Relaxed point defects in PbS (Cmcm)

Each is one defect in a periodic cell, named by the atoms that it adds and removes. Nearby atoms may have rearranged, and its site needn't be the most stable one. Unless it was free, the lattice is the bulk crystal's, which may come from another functional.

One interstitial Mg atom (MgPb24S24, charge +2), relaxed in r2SCAN+rVV10:
49
Lattice="0 -11.7336 0 -6.1959 -5.8668 8.5164 -6.1959 -5.8668 -8.5164" pbc="T T T"
Pb -6.209 -16.11 -7.452
S -6.167 -13.41 -7.396
S -6.239 -10.02 -5.355
S -8.262 -15.886 -5.343
Pb -4.059 -13.262 -5.303
Pb -8.264 -13.186 -5.264
Pb -6.173 -7.316 -5.305
S -4.144 -4.204 -5.333
S -8.258 -19.221 -3.179
Pb -6.217 -16.082 -3.199
S -6.195 -13.378 -3.18
Pb -4.6 -10.474 -3.213
Pb -8.259 -10.151 -3.197
S -4.151 -7.658 -3.182
Pb -10.36 -19.067 -1.081
S -8.264 -15.875 -1.071
Pb -4.087 -13.276 -1.078
Pb -8.256 -13.182 -1.117
S -10.28 -10.039 -1.06
S -6.24 -10.036 -1.059
S -2.073 -10.007 -1.066
Pb -6.167 -7.334 -1.078
S -4.13 -4.218 -1.064
Pb -2.067 -7.233 -0.637
Pb -10.329 -16.116 1.048
S -10.366 -13.42 1.026
S -6.161 -13.439 1.03
Pb -2.065 -4.278 1.041
S -8.259 -19.24 1.068
Pb -6.209 -16.134 1.055
S -2.062 -13.355 1.091
Pb -4.114 -10.268 1.065
Pb -8.262 -10.155 1.084
S -4.151 -7.567 1.122
Pb -8.269 -13.104 2.765
S -8.262 -15.844 3.194
Pb -4.16 -13.192 3.21
S -6.19 -10.086 3.176
Pb -6.254 -7.417 3.215
S -4.093 -4.163 3.159
S -8.262 -19.4 5.325
Pb -5.723 -16.347 5.312
Mg -8.255 -14.72 5.331
S -6.166 -13.53 5.334
Pb -8.265 -10.383 5.312
Pb -4.11 -10.22 5.319
S -4.126 -7.509 5.335
S -6.202 -10.078 7.439
Pb -6.262 -7.395 7.438

One interstitial Mg atom (MgPb24S24), relaxed in r2SCAN+rVV10:
49
Lattice="0 -11.7336 0 -6.1959 -5.8668 8.5164 -6.1959 -5.8668 -8.5164" pbc="T T T"
S -6.298 -13.457 -7.734
Pb -6.262 -16.155 -7.543
S -8.332 -15.997 -5.357
S -3.996 -4.384 -5.383
Pb -8.2 -13.322 -5.318
S -6.254 -10.067 -5.329
Pb -6.229 -7.307 -5.254
Pb -5.05 -13.539 -5.246
Pb -6.248 -15.823 -3.188
Pb -8.25 -10.257 -3.156
Pb -4.34 -10.35 -3.196
S -4.17 -7.633 -3.243
S -8.249 -19.272 -3.137
S -6.261 -13.046 -2.695
Pb -2.095 -7.384 -1.228
Pb -10.349 -19.092 -1.061
S -2.063 -10.075 -1.12
S -6.186 -9.921 -1.088
Pb -6.231 -7.247 -1.107
S -4.118 -4.094 -1.118
S -8.261 -15.87 -1.049
S -10.32 -10.049 -1.035
Pb -4.086 -13.141 -0.934
Pb -8.3 -13.163 -0.842
Pb -4.126 -10.245 1.025
Pb -2.08 -4.402 1.034
S -8.2 -19.196 1.076
Pb -10.412 -16.115 1.092
Pb -6.165 -16.049 1.054
S -1.996 -13.454 1.115
S -6.186 -13.368 1.14
Pb -8.22 -10.136 1.109
S -4.042 -7.553 1.065
S -10.387 -13.431 1.223
Mg -8.716 -18.204 3.242
S -8.173 -15.881 3.153
Pb -4.105 -13.25 3.211
Pb -8.385 -13.098 3.24
S -6.126 -10.033 3.198
Pb -5.77 -7.404 3.204
S -4.101 -4.208 3.175
Pb -6.149 -16.091 5.344
S -6.151 -13.419 5.32
Pb -8.283 -10.138 5.283
S -8.195 -19.206 5.408
Pb -4.091 -10.305 5.378
S -4.031 -7.59 5.355
S -6.161 -10.04 7.466
Pb -6.155 -7.37 7.489

One interstitial Mg atom (MgPb24S24, charge +1, atomic moments summing to 0.5 μB), loosely relaxed in r2SCAN+rVV10:
49
Lattice="0 -11.7336 0 -6.1959 -5.8668 8.5164 -6.1959 -5.8668 -8.5164" pbc="T T T"
S -6.312 -13.462 -7.588
Pb -6.262 -16.179 -7.497
S -4.145 -4.283 -5.354
S -8.267 -15.916 -5.323
Pb -4.804 -13.395 -5.322
Pb -8.237 -13.232 -5.304
S -6.252 -10.081 -5.325
Pb -6.232 -7.37 -5.287
Pb -4.253 -10.259 -3.179
S -4.168 -7.57 -3.218
S -8.274 -19.268 -3.125
Pb -6.26 -16.104 -3.118
Pb -8.278 -10.231 -3.146
S -6.294 -13.388 -2.996
Pb -2.09 -7.356 -1.199
S -6.191 -10.015 -1.065
S -2.081 -10.037 -1.113
S -4.127 -4.137 -1.095
Pb -10.367 -19.064 -1.038
S -8.283 -15.899 -1.022
Pb -4.148 -13.187 -1.006
S -10.331 -10.02 -1.038
Pb -6.235 -7.335 -1.049
Pb -8.259 -13.204 -0.906
Pb -4.086 -10.274 1.035
Pb -2.073 -4.381 1.034
S -8.269 -19.209 1.092
Pb -10.394 -16.073 1.093
Pb -6.156 -16.057 1.063
S -6.202 -13.374 1.122
S -2.059 -13.423 1.063
Pb -8.268 -10.164 1.104
S -4.07 -7.563 1.08
S -10.35 -13.383 1.164
S -8.219 -15.787 3.163
Pb -4.122 -13.244 3.205
Pb -8.335 -13.027 3.225
S -6.143 -10.057 3.187
Pb -5.731 -7.453 3.208
S -4.114 -4.199 3.191
Mg -8.431 -18.119 3.258
S -6.175 -13.384 5.326
Pb -8.291 -10.129 5.303
S -8.251 -19.193 5.416
Pb -6.133 -16.056 5.366
Pb -4.1 -10.307 5.371
S -4.062 -7.589 5.358
S -6.197 -10.036 7.439
Pb -6.171 -7.361 7.481
